Relaxed surfaces of Ca2Ir5Ga2 (R-3m)

Miller indices refer to the conventional cell with roughly a = 5.5 Å, c = 35.9 Å. A slab's termination, or an adsorbate's site, needn't be the most stable one. Unless it was free, the lattice is the bulk crystal's, which may come from another functional.

A (11-29) slab (32 Ca, 32 Ga and 80 Ir atoms), relaxed in RPBE:
144
Lattice="14.8934 0 0 2.0636 19.0932 0 0 0 24.2366" pbc="T T F"
Ir 15.245 4.783 7.839
Ir 5.762 9.017 7.859
Ir 6.777 18.543 7.873
Ca 6.478 4.353 8.254
Ca 7.49 13.885 8.251
Ga 2.087 3.055 8.438
Ga 11.818 1.886 8.533
Ga 2.341 6.145 8.456
Ga 12.842 11.461 8.519
Ga 3.05 12.557 8.486
Ga 3.293 15.666 8.474
Ga 12.476 8.319 8.578
Ga 13.485 17.847 8.571
Ir 4.241 1.744 8.738
Ca 2.679 9.335 8.67
Ir 5.282 11.303 8.735
Ir 15.514 11.999 8.703
Ir 15.995 16.76 8.746
Ca 3.7 18.894 8.676
Ir 14.307 2.627 8.765
Ca 12.212 5.112 8.81
Ir 4.756 6.845 8.834
Ir 14.8 7.106 8.787
Ir 5.77 16.375 8.827
Ir 11.08 17.216 8.836
Ir 9.657 3.055 8.91
Ir 7.408 7.352 8.875
Ir 10.063 7.686 8.86
Ir 10.675 12.617 8.858
Ca 13.415 14.642 8.939
Ir 8.439 16.891 8.872
Ca 7.403 0.773 9.036
Ca 8.436 10.316 9.024
Ir 13.357 0.113 9.539
Ir 14.413 9.714 9.508
Ir 4.859 13.973 9.644
Ir 3.904 4.435 9.719
Ir 8.933 5.425 9.78
Ir 9.967 14.965 9.771
Ca 5.547 9.043 10.735
Ca 6.584 18.593 10.741
Ca 1.625 14.261 10.829
Ga 0.187 1.516 10.894
Ir 2.763 2.058 10.925
Ir 5.396 2.623 10.93
Ir 12.827 2.719 10.915
Ir 7.935 3.228 10.947
Ca 0.608 4.74 10.86
Ir 13.332 7.363 10.938
Ga 1.246 11.069 10.913
Ir 3.826 11.586 10.946
Ir 13.85 12.149 10.885
Ir 6.428 12.173 10.92
Ir 8.979 12.764 10.932
Ir 14.367 17.019 10.924
Ir 3.3 6.869 10.957
Ga 0.952 7.95 10.989
Ir 4.357 16.419 10.959
Ga 11.838 16.428 11.043
Ga 1.999 17.453 10.998
Ca 10.362 0.497 11.109
Ga 10.472 3.723 11.137
Ga 10.792 6.879 11.082
Ir 8.481 7.935 11.118
Ca 11.4 10.022 11.102
Ga 11.529 13.235 11.073
Ir 9.518 17.482 11.117
Ca 6.273 5.782 11.42
Ca 7.303 15.321 11.398
Ir 12.355 5.112 12.071
Ir 2.789 9.358 12.076
Ir 3.805 18.915 12.06
Ir 6.961 0.848 12.177
Ir 7.977 10.404 12.161
Ir 13.305 14.651 12.166
Ca 3.463 4.441 12.839
Ca 4.494 13.98 12.816
Ca 13.234 0.172 13.128
Ir 1.248 2.28 13.119
Ca 14.26 9.74 13.135
Ir 2.285 11.827 13.119
Ga 15.188 16.039 13.1
Ga 8.767 2.309 13.239
Ga 13.822 3.334 13.193
Ga 14.131 6.527 13.163
Ga 9.814 11.812 13.248
Ga 14.868 12.883 13.154
Ir 11.293 2.743 13.313
Ir 6.409 3.343 13.277
Ir 1.787 6.998 13.305
Ir 4.338 7.589 13.317
Ir 6.94 8.176 13.291
Ga 9.52 8.694 13.323
Ir 12.327 12.399 13.299
Ir 7.466 12.893 13.28
Ir 2.831 16.534 13.289
Ir 12.833 17.043 13.322
Ir 5.37 17.139 13.307
Ir 8.004 17.704 13.311
Ga 10.579 18.246 13.343
Ca 9.141 5.501 13.408
Ir 11.81 7.614 13.351
Ca 10.158 15.023 13.377
Ca 4.182 1.17 13.496
Ca 5.219 10.719 13.502
Ir 0.799 4.798 14.465
Ir 1.833 14.337 14.457
Ir 6.862 15.327 14.518
Ir 5.907 5.789 14.592
Ir 10.239 0.556 14.698
Ir 11.246 10.048 14.729
Ca 2.33 9.447 15.212
Ca 3.363 18.989 15.2
Ca 12.245 5.121 15.298
Ir 16.003 16.707 15.327
Ir 14.58 2.546 15.4
Ir 2.327 2.871 15.364
Ir 4.996 3.387 15.41
Ir 14.985 7.146 15.379
Ir 15.597 12.077 15.376
Ir 3.358 12.411 15.361
Ir 10.86 12.657 15.449
Ir 6.01 12.917 15.403
Ca 13.448 14.65 15.427
Ir 9.664 3.002 15.491
Ir 10.146 7.763 15.534
Ir 5.484 8.459 15.502
Ir 11.353 17.136 15.472
Ir 6.525 18.018 15.499
Ca 7.066 0.869 15.56
Ca 8.087 10.427 15.567
Ga 12.175 1.915 15.666
Ga 12.818 8.301 15.717
Ga 13.183 11.443 15.659
Ga 13.842 17.876 15.704
Ga 7.473 4.096 15.763
Ga 7.717 7.206 15.75
Ga 8.425 13.618 15.78
Ga 8.679 16.707 15.798
Ca 3.276 5.877 15.985
Ca 4.288 15.41 15.982
Ir 3.99 1.219 16.363
Ir 5.004 10.746 16.378
Ir 10.415 14.979 16.397

A (11-29) slab with N added as an adsorbate (32 Ca, 32 Ga, 80 Ir and 1 N atoms), relaxed in RPBE with the first 103 atoms held:
145
Lattice="14.8934 0 0 2.0636 19.0932 0 0 0 24.2366" pbc="T T F"
Ir 15.245 4.783 6.589
Ir 5.762 9.017 6.609
Ir 6.777 18.543 6.623
Ca 6.478 4.353 7.004
Ca 7.49 13.885 7.001
Ga 2.087 3.055 7.188
Ga 2.341 6.145 7.206
Ga 3.05 12.557 7.236
Ga 3.293 15.666 7.224
Ga 11.818 1.886 7.283
Ga 12.476 8.319 7.328
Ga 12.842 11.461 7.269
Ga 13.485 17.847 7.321
Ca 2.679 9.335 7.42
Ca 3.7 18.894 7.426
Ir 4.241 1.744 7.488
Ir 14.307 2.627 7.515
Ir 14.8 7.106 7.537
Ir 5.282 11.303 7.485
Ir 15.514 11.999 7.453
Ir 15.995 16.76 7.496
Ca 12.212 5.112 7.56
Ir 4.756 6.845 7.584
Ir 7.408 7.352 7.625
Ir 10.063 7.686 7.61
Ir 10.675 12.617 7.608
Ir 5.77 16.375 7.577
Ir 8.439 16.891 7.622
Ir 11.08 17.216 7.586
Ir 9.657 3.055 7.66
Ca 13.415 14.642 7.689
Ca 7.403 0.773 7.786
Ca 8.436 10.316 7.774
Ir 13.357 0.113 8.289
Ir 14.413 9.714 8.258
Ir 4.859 13.973 8.394
Ir 3.904 4.435 8.469
Ir 8.933 5.425 8.53
Ir 9.967 14.965 8.521
Ca 5.547 9.043 9.485
Ca 6.584 18.593 9.491
Ga 0.187 1.516 9.644
Ca 0.608 4.74 9.61
Ir 13.85 12.149 9.635
Ca 1.625 14.261 9.579
Ir 2.763 2.058 9.675
Ir 5.396 2.623 9.68
Ir 12.827 2.719 9.665
Ir 7.935 3.228 9.697
Ir 3.3 6.869 9.707
Ir 13.332 7.363 9.688
Ga 0.952 7.95 9.739
Ga 1.246 11.069 9.663
Ir 3.826 11.586 9.696
Ir 6.428 12.173 9.67
Ir 8.979 12.764 9.682
Ir 4.357 16.419 9.709
Ir 14.367 17.019 9.674
Ga 1.999 17.453 9.748
Ga 10.792 6.879 9.832
Ga 11.529 13.235 9.823
Ga 11.838 16.428 9.793
Ca 10.362 0.497 9.859
Ga 10.472 3.723 9.887
Ir 8.481 7.935 9.868
Ca 11.4 10.022 9.852
Ir 9.518 17.482 9.867
Ca 7.303 15.321 10.148
Ca 6.273 5.782 10.17
Ir 12.355 5.112 10.821
Ir 2.789 9.358 10.826
Ir 3.805 18.915 10.81
Ir 6.961 0.848 10.927
Ir 7.977 10.404 10.911
Ir 13.305 14.651 10.916
Ca 3.463 4.441 11.589
Ca 4.494 13.98 11.566
Ga 15.188 16.039 11.85
Ca 13.234 0.172 11.878
Ir 1.248 2.28 11.869
Ga 13.822 3.334 11.943
Ga 14.131 6.527 11.913
Ca 14.26 9.74 11.885
Ir 2.285 11.827 11.869
Ga 14.868 12.883 11.904
Ga 8.767 2.309 11.989
Ir 6.409 3.343 12.027
Ir 6.94 8.176 12.041
Ga 9.814 11.812 11.998
Ir 12.327 12.399 12.049
Ir 7.466 12.893 12.03
Ir 2.831 16.534 12.039
Ir 11.293 2.743 12.063
Ir 1.787 6.998 12.055
Ir 4.338 7.589 12.067
Ir 11.81 7.614 12.101
Ga 9.52 8.694 12.073
Ca 10.158 15.023 12.127
Ir 12.833 17.043 12.072
Ir 5.37 17.139 12.057
Ir 8.004 17.704 12.061
Ga 10.579 18.246 12.093
Ca 9.141 5.501 12.158
Ca 4.182 1.168 12.245
Ca 5.207 10.699 12.31
Ir 0.801 4.795 13.213
Ir 1.81 14.362 13.182
Ir 6.879 15.33 13.252
Ir 10.237 0.556 13.447
Ir 5.899 5.766 13.353
Ir 11.245 10.051 13.485
Ca 3.361 18.992 13.949
Ca 2.308 9.442 14.032
Ir 14.579 2.545 14.15
Ir 2.327 2.865 14.115
Ca 12.246 5.121 14.05
Ir 14.979 7.136 14.131
Ir 15.569 12.091 14.123
Ir 3.302 12.481 14.114
Ir 15.999 16.73 14.075
Ir 9.67 2.996 14.245
Ir 4.992 3.383 14.162
Ir 10.854 12.647 14.201
Ir 6.024 12.955 14.16
Ca 13.45 14.648 14.179
Ir 11.349 17.135 14.221
Ir 6.528 18.014 14.248
Ca 7.067 0.858 14.311
Ir 10.165 7.764 14.286
Ir 5.451 8.228 14.338
Ca 8.037 10.415 14.296
Ga 12.176 1.911 14.414
Ga 13.179 11.436 14.424
Ga 7.474 4.07 14.51
Ga 7.769 7.152 14.462
Ga 12.823 8.306 14.471
Ga 8.44 13.619 14.538
Ga 13.834 17.879 14.457
Ga 8.685 16.705 14.555
Ca 4.294 15.436 14.732
Ca 3.235 5.842 14.769
Ir 3.984 1.211 15.113
Ir 10.424 14.978 15.154
Ir 4.849 10.937 15.261
N 4.457 9.155 15.602

A (11-29) slab with N added as an adsorbate (32 Ca, 32 Ga, 80 Ir and 1 N atoms), relaxed in RPBE with the first 103 atoms held:
145
Lattice="14.8934 0 0 2.0636 19.0932 0 0 0 24.2366" pbc="T T F"
Ir 15.245 4.783 6.589
Ir 5.762 9.017 6.609
Ir 6.777 18.543 6.623
Ca 6.478 4.353 7.004
Ca 7.49 13.885 7.001
Ga 2.087 3.055 7.188
Ga 2.341 6.145 7.206
Ga 3.05 12.557 7.236
Ga 3.293 15.666 7.224
Ga 11.818 1.886 7.283
Ga 12.476 8.319 7.328
Ga 12.842 11.461 7.269
Ga 13.485 17.847 7.321
Ca 2.679 9.335 7.42
Ca 3.7 18.894 7.426
Ir 4.241 1.744 7.488
Ir 14.307 2.627 7.515
Ir 14.8 7.106 7.537
Ir 5.282 11.303 7.485
Ir 15.514 11.999 7.453
Ir 15.995 16.76 7.496
Ca 12.212 5.112 7.56
Ir 4.756 6.845 7.584
Ir 7.408 7.352 7.625
Ir 10.063 7.686 7.61
Ir 10.675 12.617 7.608
Ir 5.77 16.375 7.577
Ir 8.439 16.891 7.622
Ir 11.08 17.216 7.586
Ir 9.657 3.055 7.66
Ca 13.415 14.642 7.689
Ca 7.403 0.773 7.786
Ca 8.436 10.316 7.774
Ir 13.357 0.113 8.289
Ir 14.413 9.714 8.258
Ir 4.859 13.973 8.394
Ir 3.904 4.435 8.469
Ir 8.933 5.425 8.53
Ir 9.967 14.965 8.521
Ca 5.547 9.043 9.485
Ca 6.584 18.593 9.491
Ga 0.187 1.516 9.644
Ca 0.608 4.74 9.61
Ir 13.85 12.149 9.635
Ca 1.625 14.261 9.579
Ir 2.763 2.058 9.675
Ir 5.396 2.623 9.68
Ir 12.827 2.719 9.665
Ir 7.935 3.228 9.697
Ir 3.3 6.869 9.707
Ir 13.332 7.363 9.688
Ga 0.952 7.95 9.739
Ga 1.246 11.069 9.663
Ir 3.826 11.586 9.696
Ir 6.428 12.173 9.67
Ir 8.979 12.764 9.682
Ir 4.357 16.419 9.709
Ir 14.367 17.019 9.674
Ga 1.999 17.453 9.748
Ga 10.792 6.879 9.832
Ga 11.529 13.235 9.823
Ga 11.838 16.428 9.793
Ca 10.362 0.497 9.859
Ga 10.472 3.723 9.887
Ir 8.481 7.935 9.868
Ca 11.4 10.022 9.852
Ir 9.518 17.482 9.867
Ca 7.303 15.321 10.148
Ca 6.273 5.782 10.17
Ir 12.355 5.112 10.821
Ir 2.789 9.358 10.826
Ir 3.805 18.915 10.81
Ir 6.961 0.848 10.927
Ir 7.977 10.404 10.911
Ir 13.305 14.651 10.916
Ca 3.463 4.441 11.589
Ca 4.494 13.98 11.566
Ga 15.188 16.039 11.85
Ca 13.234 0.172 11.878
Ir 1.248 2.28 11.869
Ga 13.822 3.334 11.943
Ga 14.131 6.527 11.913
Ca 14.26 9.74 11.885
Ir 2.285 11.827 11.869
Ga 14.868 12.883 11.904
Ga 8.767 2.309 11.989
Ir 6.409 3.343 12.027
Ir 6.94 8.176 12.041
Ga 9.814 11.812 11.998
Ir 12.327 12.399 12.049
Ir 7.466 12.893 12.03
Ir 2.831 16.534 12.039
Ir 11.293 2.743 12.063
Ir 1.787 6.998 12.055
Ir 4.338 7.589 12.067
Ir 11.81 7.614 12.101
Ga 9.52 8.694 12.073
Ca 10.158 15.023 12.127
Ir 12.833 17.043 12.072
Ir 5.37 17.139 12.057
Ir 8.004 17.704 12.061
Ga 10.579 18.246 12.093
Ca 9.141 5.501 12.158
Ca 4.179 1.165 12.248
Ca 5.219 10.729 12.252
Ir 0.809 4.807 13.221
Ir 1.82 14.35 13.218
Ir 6.858 15.322 13.269
Ir 5.907 5.773 13.351
Ir 10.14 0.671 13.512
Ir 11.158 10.001 13.516
Ca 3.36 18.986 13.947
Ca 2.316 9.459 13.958
Ir 14.559 2.533 14.146
Ir 2.318 2.867 14.115
Ir 14.957 7.192 14.118
Ir 15.574 12.07 14.121
Ir 3.338 12.421 14.119
Ir 15.971 16.735 14.071
Ir 4.946 3.384 14.155
Ir 9.845 3.525 14.234
Ca 12.642 5.083 14.208
Ir 10.861 12.633 14.193
Ir 6.006 12.926 14.156
Ca 13.461 14.656 14.191
Ir 11.359 17.174 14.223
Ir 6.522 18.004 14.249
Ca 7.045 0.822 14.307
Ir 10.218 7.189 14.262
Ir 5.45 8.479 14.252
Ca 8.094 10.457 14.31
Ga 12.129 1.927 14.438
Ga 7.677 7.299 14.434
Ga 13.158 11.41 14.412
Ga 13.818 17.944 14.44
Ga 7.395 3.998 14.458
Ga 12.746 8.306 14.49
Ga 8.43 13.624 14.525
Ga 8.679 16.694 14.54
N 10.151 5.346 14.592
Ca 3.263 5.893 14.743
Ca 4.277 15.414 14.73
Ir 3.972 1.191 15.123
Ir 4.986 10.764 15.125
Ir 10.433 14.983 15.118
